Relaxed point defects in C3OF2 (P21/c)

Each is one defect in a periodic cell, named by the atoms that it adds and removes. Nearby atoms may have rearranged, and its site needn't be the most stable one. Unless it was free, the lattice is the bulk crystal's, which may come from another functional.

S in place of one C atom (C47F32O16S, charge +1, atomic moments summing to 0.6 μB), loosely relaxed in HSE06:
96
Lattice="0 10.3212 0 -3.8427 5.1606 -8.1006 -13.0823 0 0.1933" pbc="T T T"
F -6.027 6.734 -7.968
C -5.012 11.215 -7.999
C -11.463 6.029 -7.905
C -11.501 11.177 -7.916
F -12.501 12.026 -7.761
F -5.995 12.073 -7.827
S -15.181 5.68 -7.744
F -12.464 6.876 -7.709
C -3.792 6.44 -7.459
C -9.137 5.351 -7.26
C -15.753 10.548 -7.152
C -9.167 10.53 -7.241
C -3.785 11.503 -7.24
C -10.246 6.304 -7.126
C -10.296 11.463 -7.123
F -8.058 5.617 -6.555
O -3.69 7.281 -6.632
O -3.672 12.527 -6.594
F -8.1 10.815 -6.525
O -10.173 7.283 -6.411
F -14.681 10.811 -6.442
O -10.233 12.448 -6.412
F -14.748 5.48 -6.255
O -5.19 4.711 -5.61
O -11.86 4.667 -5.495
O -5.351 9.872 -5.547
F -13.966 13.326 -5.497
F -7.394 13.475 -5.483
F -14.018 8.142 -5.374
F -7.492 8.241 -5.413
O -11.953 9.878 -5.429
C -5.181 3.742 -4.874
C -11.805 3.673 -4.802
C -11.847 8.872 -4.756
C -5.292 8.893 -4.827
C -6.344 13.171 -4.75
C -12.936 7.889 -4.661
C -6.416 7.953 -4.71
C -12.941 13.063 -4.717
F -2.97 4.24 -4.2
F -3.08 9.453 -4.202
C -3.999 3.427 -4.055
F -9.603 4.2 -4.125
F -9.673 9.511 -4.088
C -10.619 3.387 -3.968
C -10.631 8.613 -3.965
C -4.079 8.601 -4.047
C -12.836 6.827 -3.864
C -6.333 6.876 -3.928
C -12.926 12.045 -3.859
C -6.323 12.124 -3.925
F -7.317 6.011 -3.791
F -7.353 11.316 -3.77
F -13.811 5.952 -3.709
F -13.933 11.209 -3.709
C -3.995 7.527 -3.265
C -3.976 2.376 -3.237
C -5.118 6.583 -3.151
C -10.518 7.536 -3.188
C -10.619 2.375 -3.098
C -11.616 6.564 -3.081
C -5.127 11.79 -3.133
C -11.776 11.816 -2.98
F -2.912 7.231 -2.577
F -2.924 2.067 -2.505
O -5.037 5.584 -2.466
F -9.437 7.274 -2.484
O -11.528 5.574 -2.382
O -5.08 10.786 -2.449
F -9.599 2.104 -2.31
O -11.802 10.887 -2.177
O -6.682 3.017 -1.416
F -2.325 4.727 -1.422
O -13.33 8.029 -1.398
O -6.705 8.192 -1.442
F -2.287 9.692 -1.38
O -13.303 3.051 -1.311
F -8.799 4.677 -1.335
F -8.823 9.858 -1.283
C -1.176 10.021 -0.786
C -6.604 4.018 -0.732
C -1.252 5.006 -0.719
C -13.169 9.039 -0.742
C -6.609 9.183 -0.746
C -13.214 4.067 -0.644
C -7.728 4.96 -0.623
C -7.718 10.137 -0.61
F -10.973 8.363 -0.21
C -1.123 0.825 -0.051
F -4.397 3.459 -0.098
F -4.414 8.584 -0.126
C -11.899 9.269 -0.073
F -11.004 3.484 -0.043
C -5.391 9.454 0.035
C -11.994 4.347 0.124
C -5.393 4.31 0.053

S in place of one C atom (C47F32O16S), relaxed in HSE06:
96
Lattice="0 10.3212 0 -3.8427 5.1606 -8.1006 -13.0823 0 0.1933" pbc="T T T"
F -6.034 6.8 -7.962
C -11.499 11.162 -7.961
C -5.004 11.174 -8.013
C -11.463 6.051 -7.949
F -12.435 6.932 -7.793
F -12.498 12.012 -7.825
F -6.019 11.99 -7.815
S -15.249 5.596 -7.455
C -3.79 6.486 -7.434
C -9.166 5.321 -7.245
C -9.182 10.507 -7.231
C -15.726 10.567 -7.21
C -3.783 11.48 -7.248
C -10.26 6.294 -7.139
C -10.309 11.447 -7.145
O -3.741 7.426 -6.696
F -8.093 5.57 -6.523
F -14.649 10.84 -6.505
F -8.132 10.789 -6.489
O -3.721 12.452 -6.523
O -10.173 7.278 -6.431
O -10.251 12.441 -6.448
F -15.084 5.547 -5.826
O -11.951 4.75 -5.532
O -5.223 4.694 -5.499
F -7.475 8.181 -5.451
O -11.94 9.844 -5.506
O -5.368 9.851 -5.534
F -14.024 13.369 -5.504
F -7.397 13.418 -5.444
F -14.037 8.175 -5.29
C -5.196 3.698 -4.804
C -11.866 3.752 -4.842
C -11.839 8.88 -4.772
C -5.29 8.858 -4.838
C -12.975 13.114 -4.754
C -6.405 7.905 -4.735
C -6.344 13.103 -4.719
C -12.942 7.929 -4.594
F -9.666 4.331 -4.2
F -3.091 9.44 -4.192
F -9.632 9.502 -4.208
F -3.002 4.203 -4.068
C -4.078 8.576 -4.052
C -4.017 3.373 -3.979
C -10.661 3.481 -4.042
C -10.606 8.635 -4.005
C -6.324 6.841 -3.939
C -6.317 12.038 -3.921
C -12.911 12.069 -3.931
F -7.307 5.974 -3.797
C -12.835 6.902 -3.753
F -13.899 11.209 -3.783
F -7.342 11.22 -3.783
F -13.805 6.041 -3.529
C -3.999 7.512 -3.255
C -3.984 2.291 -3.206
C -10.596 2.432 -3.225
C -10.484 7.593 -3.185
C -5.118 6.567 -3.143
C -5.127 11.701 -3.125
C -11.708 11.798 -3.132
C -11.586 6.638 -3.019
F -2.928 1.967 -2.486
F -9.536 2.159 -2.493
F -2.931 7.237 -2.538
F -9.38 7.336 -2.517
O -5.044 5.583 -2.435
O -5.09 10.695 -2.441
O -11.627 10.797 -2.447
O -11.467 5.639 -2.339
O -6.722 8.195 -1.46
O -6.646 3.006 -1.442
O -13.232 3.069 -1.401
F -8.755 4.672 -1.42
F -2.314 4.665 -1.415
F -8.779 9.936 -1.411
O -13.314 8.063 -1.296
F -2.297 9.646 -1.226
C -6.584 4.006 -0.754
C -6.627 9.184 -0.762
C -13.169 4.064 -0.699
C -7.706 4.949 -0.674
C -1.228 4.966 -0.732
C -1.178 10.023 -0.661
C -7.715 10.169 -0.671
C -13.144 9.056 -0.593
F -10.897 8.487 -0.304
F -4.395 3.439 -0.074
F -10.946 3.522 -0.101
F -4.463 8.535 -0.09
C -1.124 0.868 -0.011
C -11.892 9.346 0
C -5.391 4.292 0.059
C -11.952 4.363 0.068
C -5.424 9.426 0.051

Sb in place of one C atom (C47F32O16Sb, charge +1), loosely relaxed in r2SCAN+rVV10:
96
Lattice="0 10.3212 0 -3.8427 5.1606 -8.1006 -13.0823 0 0.1933" pbc="T T T"
C -5.05 6.083 -8.02
F -12.234 7.153 -7.952
C -4.94 11.294 -8.022
C -9.269 14.548 -7.98
F -6.144 6.823 -7.896
C -11.468 11.189 -7.924
F -5.894 12.185 -7.774
F -12.466 12.048 -7.745
C -3.658 11.533 -7.354
C -3.908 6.584 -7.269
C -15.679 10.546 -7.336
C -9.125 10.519 -7.293
C -9.13 5.308 -7.201
C -10.18 6.338 -7.144
C -10.253 11.45 -7.13
F -13.971 5.833 -6.956
O -3.834 7.714 -6.832
F -14.55 10.763 -6.675
O -3.48 12.566 -6.693
F -8.025 10.79 -6.602
F -8.041 5.543 -6.476
O -10.064 7.34 -6.446
O -10.181 12.415 -6.379
Sb -15.521 5.089 -6.182
F -7.325 13.454 -5.559
O -11.775 4.632 -5.47
O -5.049 4.582 -5.485
O -12.001 9.939 -5.488
O -5.352 9.956 -5.539
F -13.867 13.241 -5.465
F -14.105 8.201 -5.424
F -7.487 8.278 -5.447
C -11.701 3.637 -4.762
C -11.896 8.912 -4.831
C -5.289 8.957 -4.832
C -5.156 3.61 -4.728
C -12.994 7.93 -4.744
C -6.408 8.002 -4.731
C -12.82 13.01 -4.66
C -6.355 13.088 -4.736
F -9.705 9.518 -4.161
F -9.494 4.18 -4.089
F -3.089 9.551 -4.147
C -12.884 6.849 -3.964
C -10.681 8.627 -4.044
C -4.079 8.668 -4.036
C -6.444 11.996 -3.958
C -10.522 3.359 -3.924
C -6.323 6.92 -3.938
F -7.509 11.213 -3.93
C -4.085 3.24 -3.797
F -3.004 4.027 -3.762
F -13.887 5.971 -3.819
F -7.31 6.044 -3.809
C -12.824 12.016 -3.766
F -13.863 11.205 -3.596
C -10.577 7.539 -3.264
C -11.677 6.569 -3.169
C -5.11 6.623 -3.155
C -3.997 7.586 -3.247
C -10.501 2.339 -3.05
C -5.331 11.582 -3.086
C -4.155 2.142 -3.042
C -11.654 11.762 -2.899
O -11.606 5.571 -2.46
O -5.013 5.601 -2.489
F -9.495 7.278 -2.541
F -2.914 7.305 -2.533
O -5.352 10.531 -2.463
F -9.45 2.086 -2.288
F -3.171 1.78 -2.241
O -11.645 10.818 -2.114
O -6.647 3.083 -1.571
O -13.457 3.105 -1.457
O -13.422 8.192 -1.498
F -8.799 4.735 -1.379
O -6.772 8.146 -1.356
F -8.769 9.964 -1.366
F -2.437 4.824 -1.312
F -2.421 9.771 -1.205
C -6.587 4.046 -0.816
C -13.283 4.098 -0.762
C -7.71 4.985 -0.663
C -1.283 5.072 -0.72
C -13.287 9.111 -0.699
C -6.65 9.156 -0.672
C -1.282 10.069 -0.612
C -7.695 10.196 -0.622
F -11.021 8.668 -0.51
F -11.045 3.455 -0.288
F -4.392 3.429 -0.18
C -11.999 4.345 -0.069
C -5.381 4.301 -0.009
F -4.475 8.467 -0.02
C -7.527 0.988 0.109
C -12.021 9.273 0.055

Sb in place of one C atom (C47F32O16Sb, charge -1), loosely relaxed in r2SCAN+rVV10:
96
Lattice="0 10.3212 0 -3.8427 5.1606 -8.1006 -13.0823 0 0.1933" pbc="T T T"
C -11.297 6.157 -7.962
C -9.156 9.498 -7.957
F -6.205 11.899 -8.004
F -8.223 13.683 -8.009
F -12.229 7.106 -7.877
C -11.449 11.174 -7.949
C -9.171 14.606 -7.923
F -12.478 12.005 -7.842
Sb -15.042 5.786 -7.581
C -4.028 6.517 -7.519
C -3.939 11.548 -7.382
C -15.869 10.668 -7.285
C -9.081 5.346 -7.108
C -10.14 6.362 -7.076
C -9.151 10.561 -7.14
C -10.288 11.491 -7.1
O -4.186 7.487 -6.779
O -3.923 12.584 -6.693
F -14.789 10.98 -6.565
O -10.073 7.354 -6.361
O -10.264 12.503 -6.409
F -8.047 5.556 -6.307
F -8.13 10.848 -6.346
O -11.882 4.816 -5.58
F -14.989 5.67 -5.649
F -13.978 13.425 -5.631
O -5.311 4.694 -5.461
O -11.947 9.942 -5.454
O -5.501 9.894 -5.489
F -7.607 8.202 -5.274
F -7.483 13.386 -5.339
F -14 8.2 -5.227
C -11.849 3.82 -4.862
C -5.236 3.663 -4.809
C -5.362 8.864 -4.843
C -12.963 13.189 -4.81
C -6.465 7.904 -4.665
C -11.827 8.978 -4.697
C -6.377 13.06 -4.679
C -12.882 7.983 -4.53
F -3.112 9.43 -4.352
F -2.992 4.133 -4.183
F -9.644 4.348 -4.158
C -4.094 8.554 -4.161
C -4.017 3.311 -4.052
F -9.651 9.715 -4.107
C -10.684 3.532 -4.008
C -12.946 12.145 -3.967
C -6.328 6.825 -3.885
C -10.596 8.794 -3.911
F -13.944 11.275 -3.881
C -6.318 11.991 -3.877
F -7.32 5.965 -3.662
C -12.727 6.949 -3.683
F -7.362 11.192 -3.67
F -13.647 6.024 -3.477
C -3.952 7.461 -3.398
C -3.955 2.22 -3.276
C -10.669 2.495 -3.161
C -5.069 6.529 -3.186
C -10.418 7.741 -3.102
C -5.097 11.64 -3.134
C -11.8 11.888 -3.08
C -11.461 6.717 -2.958
F -2.819 7.157 -2.785
F -2.86 1.897 -2.601
O -4.964 5.553 -2.452
F -9.274 7.52 -2.462
F -9.619 2.212 -2.391
O -5.046 10.635 -2.43
O -11.777 10.896 -2.354
O -11.269 5.681 -2.335
F -2.383 4.515 -1.495
O -13.214 2.967 -1.419
O -6.481 3.025 -1.419
F -8.644 4.654 -1.444
O -13.397 7.801 -1.362
O -6.611 8.199 -1.353
F -2.312 9.454 -1.371
F -8.619 10.014 -1.429
C -1.294 4.856 -0.794
C -1.19 9.842 -0.758
C -13.221 4.002 -0.724
C -6.466 4.032 -0.72
C -7.61 4.953 -0.668
C -13.191 8.844 -0.676
C -6.508 9.214 -0.677
C -7.563 10.242 -0.651
F -11.081 8.058 -0.227
C -1.261 0.716 -0.112
F -10.972 3.616 -0.055
F -2.463 1.33 -0.038
C -12.054 4.407 0.045
C -1.275 5.976 -0.038
C -12.001 9.023 0.047
F -4.299 3.486 0.064

Sb in place of one C atom (C47F32O16Sb, atomic moments summing to 0.6 μB), loosely relaxed in r2SCAN+rVV10:
96
Lattice="0 10.3212 0 -3.8427 5.1606 -8.1006 -13.0823 0 0.1933" pbc="T T T"
C -5.171 11.123 -8.068
C -11.282 6.159 -7.956
C -9.15 9.505 -7.967
F -8.203 13.686 -8.033
C -11.453 11.176 -7.942
F -6.224 11.917 -7.933
C -9.152 14.608 -7.936
F -12.21 7.112 -7.849
F -12.49 12.001 -7.821
Sb -14.963 5.832 -7.633
C -3.985 6.51 -7.491
C -3.988 11.492 -7.27
C -15.891 10.626 -7.189
C -9.052 5.35 -7.123
C -10.116 6.358 -7.079
C -9.149 10.564 -7.144
C -10.29 11.491 -7.095
O -4.143 7.471 -6.746
O -3.971 12.511 -6.59
O -10.051 7.343 -6.355
F -14.837 10.938 -6.449
O -10.266 12.497 -6.396
F -8.009 5.564 -6.335
F -8.13 10.85 -6.347
F -14.877 5.576 -5.75
O -11.881 4.77 -5.572
F -13.97 13.364 -5.627
O -5.327 4.72 -5.47
O -11.967 9.879 -5.48
O -5.474 9.905 -5.495
F -14.008 8.133 -5.282
F -7.601 8.238 -5.264
F -7.503 13.41 -5.321
C -11.835 3.768 -4.871
C -5.259 3.705 -4.79
C -5.353 8.89 -4.821
C -12.948 13.126 -4.821
C -11.832 8.909 -4.742
C -6.397 13.097 -4.655
C -12.894 7.904 -4.589
C -6.467 7.941 -4.641
F -3.098 9.437 -4.334
F -3.011 4.189 -4.19
F -9.648 4.33 -4.145
C -4.09 8.574 -4.131
F -9.674 9.666 -4.117
C -4.034 3.366 -4.035
C -10.664 3.488 -4.014
C -12.915 12.081 -3.981
C -6.335 6.858 -3.864
C -10.604 8.731 -3.945
F -13.914 11.216 -3.868
C -6.322 12.022 -3.86
C -12.737 6.865 -3.754
F -7.328 5.997 -3.655
F -7.353 11.203 -3.665
F -13.667 5.957 -3.514
C -3.956 7.484 -3.364
C -3.961 2.271 -3.265
C -10.634 2.442 -3.177
C -5.081 6.556 -3.158
C -10.43 7.677 -3.136
C -5.097 11.677 -3.117
C -11.763 11.832 -3.104
C -11.48 6.656 -3.004
F -2.823 7.171 -2.753
F -2.852 1.946 -2.608
F -9.312 7.474 -2.451
F -9.594 2.177 -2.391
O -4.974 5.572 -2.435
O -5.029 10.667 -2.424
O -11.751 10.852 -2.356
O -11.321 5.653 -2.321
O -13.205 3.076 -1.466
F -2.37 4.577 -1.541
O -6.489 3.029 -1.417
F -8.65 4.656 -1.435
O -13.458 7.881 -1.416
F -2.34 9.556 -1.431
F -8.623 10.006 -1.407
O -6.615 8.201 -1.348
C -1.321 4.909 -0.8
C -1.222 9.914 -0.806
C -6.466 4.038 -0.723
C -13.213 4.068 -0.742
C -7.613 4.959 -0.665
C -13.237 8.899 -0.74
C -6.499 9.218 -0.677
C -7.557 10.244 -0.644
F -11.151 8.046 -0.213
C -1.26 0.748 -0.096
F -10.959 3.661 -0.092
F -2.421 1.411 -0.01
F -4.287 3.499 0.044
C -11.987 9.087 -0.05
C -12.038 4.433 0.061

Sb in place of one C atom (C47F32O16Sb, charge +1), loosely relaxed in HSE06:
96
Lattice="0 10.3212 0 -3.8427 5.1606 -8.1006 -13.0823 0 0.1933" pbc="T T T"
C -5.063 6.047 -8.008
C -11.362 6.142 -7.985
C -4.945 11.295 -8.021
C -9.259 14.554 -7.985
F -6.137 6.794 -7.882
F -12.219 7.139 -7.935
C -11.473 11.184 -7.926
F -5.889 12.181 -7.773
F -12.465 12.036 -7.745
C -3.66 11.534 -7.364
C -3.912 6.531 -7.25
C -15.685 10.544 -7.331
C -9.133 10.518 -7.294
C -9.124 5.301 -7.202
C -10.174 6.324 -7.138
C -10.263 11.443 -7.13
F -14.005 5.851 -6.953
O -3.837 7.657 -6.83
F -14.569 10.762 -6.668
O -3.473 12.57 -6.728
F -8.047 10.791 -6.602
F -8.045 5.535 -6.481
O -10.062 7.31 -6.435
O -10.195 12.394 -6.377
Sb -15.555 5.085 -6.169
F -7.316 13.459 -5.555
O -11.785 4.604 -5.462
O -5.034 4.559 -5.484
O -11.992 9.916 -5.49
O -5.344 9.94 -5.54
F -14.084 8.204 -5.415
F -7.474 8.283 -5.439
F -13.862 13.22 -5.446
C -11.708 3.62 -4.755
C -11.886 8.903 -4.831
C -5.283 8.95 -4.837
C -5.152 3.598 -4.731
C -12.987 7.931 -4.735
C -6.404 8.004 -4.728
C -6.356 13.089 -4.74
C -12.827 12.996 -4.646
F -9.704 9.514 -4.172
F -3.086 9.531 -4.175
F -9.509 4.166 -4.094
C -10.668 8.624 -4.051
C -12.878 6.859 -3.957
C -4.071 8.659 -4.049
C -6.447 12.008 -3.963
C -10.526 3.349 -3.924
C -6.325 6.932 -3.936
F -7.507 11.235 -3.929
C -4.079 3.23 -3.806
F -3.009 4.012 -3.777
F -13.869 5.987 -3.81
F -7.304 6.063 -3.804
C -12.829 12.015 -3.75
F -13.856 11.205 -3.578
C -10.565 7.548 -3.272
C -3.993 7.59 -3.259
C -11.669 6.585 -3.167
C -5.112 6.64 -3.157
C -4.15 2.142 -3.051
C -5.333 11.595 -3.096
C -10.506 2.344 -3.047
C -11.661 11.774 -2.886
F -9.494 7.286 -2.554
O -11.597 5.603 -2.454
O -5.02 5.632 -2.487
F -2.921 7.305 -2.548
O -5.361 10.556 -2.472
F -3.178 1.775 -2.254
F -9.464 2.092 -2.289
O -11.656 10.85 -2.093
O -6.639 3.111 -1.574
O -13.453 3.134 -1.453
O -13.421 8.207 -1.509
F -8.786 4.74 -1.381
O -6.765 8.167 -1.352
F -8.753 9.968 -1.355
F -2.421 4.836 -1.318
F -2.418 9.775 -1.229
C -13.282 4.111 -0.754
C -6.584 4.061 -0.818
C -7.71 4.992 -0.664
C -1.283 5.082 -0.718
C -13.299 9.112 -0.712
C -6.641 9.166 -0.672
C -1.291 10.062 -0.627
C -7.686 10.2 -0.617
F -11.036 8.684 -0.519
F -11.058 3.462 -0.277
F -4.398 3.447 -0.181
C -12.003 4.347 -0.056
C -5.38 4.311 -0.01
F -4.476 8.479 -0.03
C -12.026 9.262 0.045

Sb in place of one C atom (C47F32O16Sb, atomic moments summing to 0.6 μB), loosely relaxed in HSE06:
96
Lattice="0 10.3212 0 -3.8427 5.1606 -8.1006 -13.0823 0 0.1933" pbc="T T T"
C -5.168 11.115 -8.06
C -9.153 9.517 -7.968
C -11.281 6.146 -7.946
C -11.466 11.164 -7.944
F -6.214 11.9 -7.907
C -9.143 14.611 -7.945
F -12.208 7.084 -7.837
F -12.497 11.979 -7.823
Sb -14.998 5.842 -7.63
C -3.972 6.515 -7.502
C -3.986 11.471 -7.26
C -15.89 10.606 -7.188
C -9.045 5.345 -7.137
C -10.114 6.345 -7.077
C -9.16 10.562 -7.144
C -10.307 11.477 -7.098
O -4.124 7.467 -6.76
O -3.969 12.469 -6.568
F -8.009 5.563 -6.359
O -10.048 7.317 -6.351
F -14.849 10.91 -6.444
O -10.287 12.472 -6.4
F -8.158 10.85 -6.343
F -14.878 5.546 -5.756
O -11.886 4.737 -5.572
F -13.959 13.34 -5.619
O -5.318 4.694 -5.468
O -11.962 9.846 -5.491
O -5.46 9.881 -5.499
F -13.992 8.113 -5.278
F -7.575 8.236 -5.272
F -7.487 13.412 -5.319
C -11.836 3.747 -4.871
C -5.254 3.692 -4.787
C -11.83 8.891 -4.75
C -5.342 8.876 -4.828
C -12.947 13.107 -4.815
C -6.397 13.096 -4.651
C -12.891 7.892 -4.583
C -6.457 7.936 -4.645
F -3.094 9.42 -4.346
F -3.02 4.173 -4.18
F -9.659 4.322 -4.155
C -4.08 8.567 -4.139
F -9.68 9.65 -4.135
C -4.035 3.355 -4.03
C -10.663 3.482 -4.018
C -10.601 8.722 -3.958
C -12.919 12.075 -3.973
C -6.336 6.865 -3.865
F -13.905 11.211 -3.853
C -6.33 12.03 -3.857
F -7.321 6.012 -3.654
C -12.739 6.869 -3.742
F -7.354 11.22 -3.665
F -13.66 5.966 -3.501
C -3.957 7.491 -3.365
C -3.965 2.271 -3.261
C -10.638 2.448 -3.18
C -5.083 6.573 -3.155
C -10.433 7.684 -3.143
C -5.106 11.689 -3.116
C -11.767 11.842 -3.095
C -11.481 6.666 -2.998
F -2.841 7.179 -2.745
F -2.871 1.942 -2.603
F -9.329 7.488 -2.453
F -9.607 2.183 -2.4
O -4.984 5.602 -2.43
O -5.044 10.687 -2.429
O -11.321 5.678 -2.312
O -11.749 10.88 -2.342
O -13.202 3.108 -1.486
F -2.355 4.592 -1.538
O -6.48 3.055 -1.421
F -8.641 4.654 -1.439
O -13.454 7.928 -1.414
F -2.337 9.579 -1.423
F -8.611 10.007 -1.387
O -6.608 8.216 -1.347
C -13.211 4.079 -0.752
C -1.317 4.919 -0.798
C -1.231 9.94 -0.799
C -6.464 4.052 -0.728
C -7.619 4.959 -0.668
C -13.236 8.936 -0.739
C -6.492 9.222 -0.679
C -7.552 10.241 -0.633
F -11.145 8.097 -0.218
C -1.26 0.765 -0.094
F -10.972 3.66 -0.105
C -11.986 9.117 -0.064
F -2.404 1.435 -0.01
F -4.297 3.52 0.04
C -12.037 4.43 0.056
F -4.361 8.535 0.054

Sb in place of one C atom (C47F32O16Sb, charge -1), loosely relaxed in HSE06:
96
Lattice="0 10.3212 0 -3.8427 5.1606 -8.1006 -13.0823 0 0.1933" pbc="T T T"
C -11.307 6.148 -7.955
C -9.153 9.504 -7.962
F -6.203 11.886 -7.999
F -8.227 13.7 -8.026
F -12.233 7.085 -7.864
C -11.455 11.165 -7.944
C -9.166 14.616 -7.934
F -12.476 11.989 -7.83
Sb -15.083 5.777 -7.571
C -4.034 6.509 -7.513
C -3.945 11.539 -7.383
C -15.872 10.662 -7.287
C -9.08 5.345 -7.118
C -10.147 6.35 -7.076
C -9.151 10.555 -7.145
C -10.293 11.476 -7.1
O -4.2 7.478 -6.784
O -3.934 12.549 -6.68
F -14.809 10.967 -6.56
O -10.081 7.327 -6.357
O -10.271 12.474 -6.406
F -8.058 5.557 -6.321
F -8.145 10.843 -6.349
F -14.993 5.672 -5.665
O -11.88 4.792 -5.574
F -13.964 13.421 -5.626
O -11.937 9.902 -5.462
O -5.49 9.875 -5.489
O -5.304 4.677 -5.449
F -7.586 8.203 -5.278
F -7.468 13.392 -5.335
F -13.983 8.191 -5.222
C -11.846 3.807 -4.862
C -5.231 3.654 -4.803
C -5.352 8.855 -4.847
C -12.963 13.18 -4.809
C -6.459 7.904 -4.666
C -11.82 8.957 -4.699
C -6.377 13.061 -4.674
C -12.882 7.973 -4.522
F -3.108 9.413 -4.366
F -2.995 4.115 -4.184
F -9.654 4.345 -4.163
C -4.083 8.546 -4.17
C -4.012 3.3 -4.054
F -9.653 9.693 -4.121
C -10.678 3.527 -4.012
C -12.945 12.145 -3.971
C -6.329 6.837 -3.884
C -10.589 8.781 -3.917
F -13.933 11.28 -3.878
C -6.327 12.001 -3.874
F -7.312 5.983 -3.659
C -12.735 6.954 -3.671
F -7.364 11.209 -3.671
F -13.643 6.034 -3.462
C -3.949 7.468 -3.4
C -3.958 2.217 -3.281
C -10.662 2.497 -3.173
C -5.072 6.548 -3.184
C -10.419 7.747 -3.098
C -5.107 11.649 -3.136
C -11.793 11.888 -3.096
C -11.467 6.73 -2.95
F -2.831 7.162 -2.785
F -2.877 1.886 -2.607
F -9.292 7.53 -2.45
F -9.627 2.213 -2.406
O -4.973 5.587 -2.446
O -5.062 10.655 -2.435
O -11.76 10.901 -2.386
O -11.272 5.705 -2.332
F -2.374 4.518 -1.495
O -13.205 3.015 -1.446
O -6.476 3.053 -1.425
F -8.633 4.658 -1.44
O -6.611 8.222 -1.351
F -2.29 9.444 -1.36
F -8.611 10.019 -1.42
O -13.379 7.81 -1.329
C -1.297 4.867 -0.8
C -13.219 4.024 -0.738
C -6.464 4.044 -0.723
C -7.612 4.958 -0.666
C -13.173 8.855 -0.65
C -6.507 9.227 -0.679
C -1.185 9.844 -0.745
C -7.567 10.246 -0.647
F -11.065 8.096 -0.196
C -1.266 0.713 -0.11
F -2.458 1.325 -0.051
F -10.985 3.625 -0.061
C -12.053 4.414 0.04
C -1.28 5.977 -0.047
F -4.308 3.494 0.057
C -11.999 9.047 0.062

Se in place of one C atom (C47F32O16Se, charge +2), loosely relaxed in r2SCAN+rVV10:
96
Lattice="0 10.3212 0 -3.8427 5.1606 -8.1006 -13.0823 0 0.1933" pbc="T T T"
C -4.972 6.011 -7.973
F -5.973 6.872 -8.046
C -9.203 14.623 -8.02
C -11.448 6.037 -7.911
C -11.413 11.22 -7.858
F -5.844 12.284 -7.873
F -12.41 6.944 -7.806
C -3.617 11.593 -7.583
F -12.368 12.116 -7.64
C -15.664 10.636 -7.461
C -16.022 13.883 -7.494
C -9.055 10.5 -7.367
C -9.108 5.401 -7.257
C -10.233 6.343 -7.136
C -3.908 6.449 -7.094
C -10.15 11.457 -7.132
F -14.388 5.657 -7.049
F -14.514 10.874 -6.856
O -3.386 12.759 -6.933
F -7.905 10.755 -6.759
O -3.738 7.568 -6.69
F -7.993 5.735 -6.615
O -10.157 7.364 -6.46
O -10.015 12.417 -6.384
Se -15.746 5.049 -6.134
F -7.173 13.686 -5.701
O -4.758 4.455 -5.628
O -5.372 10.029 -5.57
F -14.091 8.135 -5.456
F -7.509 8.345 -5.457
O -11.762 4.605 -5.442
O -12.033 9.923 -5.427
F -13.912 13.289 -5.36
C -5.013 3.569 -4.772
C -11.914 8.884 -4.792
C -5.315 9.038 -4.849
C -6.31 13.241 -4.804
C -11.702 3.614 -4.726
C -12.998 7.877 -4.742
C -6.425 8.071 -4.749
C -12.857 13.034 -4.582
F -9.465 4.087 -4.088
F -9.743 9.504 -4.073
F -3.132 9.662 -4.146
F -7.672 11.487 -4.073
C -12.9 6.792 -3.964
C -6.323 6.975 -3.975
C -10.709 8.6 -3.988
C -4.111 8.767 -4.035
C -6.554 12.173 -4.02
C -10.514 3.296 -3.913
F -7.296 6.08 -3.863
C -4.025 3.147 -3.801
F -2.862 3.804 -3.778
F -13.896 5.903 -3.844
C -12.866 12.029 -3.69
F -13.923 11.248 -3.515
C -4.008 7.672 -3.266
C -5.096 6.673 -3.211
C -10.608 7.504 -3.216
C -11.706 6.529 -3.145
C -5.524 11.661 -3.095
C -4.269 2.112 -2.988
C -10.515 2.283 -3.027
C -11.689 11.737 -2.839
O -4.96 5.611 -2.615
F -2.909 7.389 -2.573
F -9.54 7.243 -2.476
O -5.646 10.595 -2.519
O -11.639 5.533 -2.425
F -9.473 2.026 -2.254
F -3.382 1.678 -2.126
O -11.708 10.815 -2.031
O -6.781 3.068 -1.527
F -2.122 9.87 -1.49
O -13.528 3.068 -1.419
O -13.2 8.177 -1.411
F -2.482 4.863 -1.309
O -6.673 8.102 -1.325
F -8.869 4.776 -1.225
F -8.814 9.77 -1.228
C -6.649 4.035 -0.784
C -13.334 4.092 -0.78
C -1.317 5.099 -0.763
C -7.735 5.006 -0.575
C -6.6 9.12 -0.647
C -1.13 10.056 -0.644
C -13.196 9.004 -0.521
C -7.723 10.074 -0.542
F -4.435 3.366 -0.263
F -11.095 3.451 -0.271
C -12.028 4.348 -0.103
C -5.39 4.269 -0.055
F -4.34 8.631 -0.114
C -1.078 6.2 -0.008
F -10.977 8.468 0.076
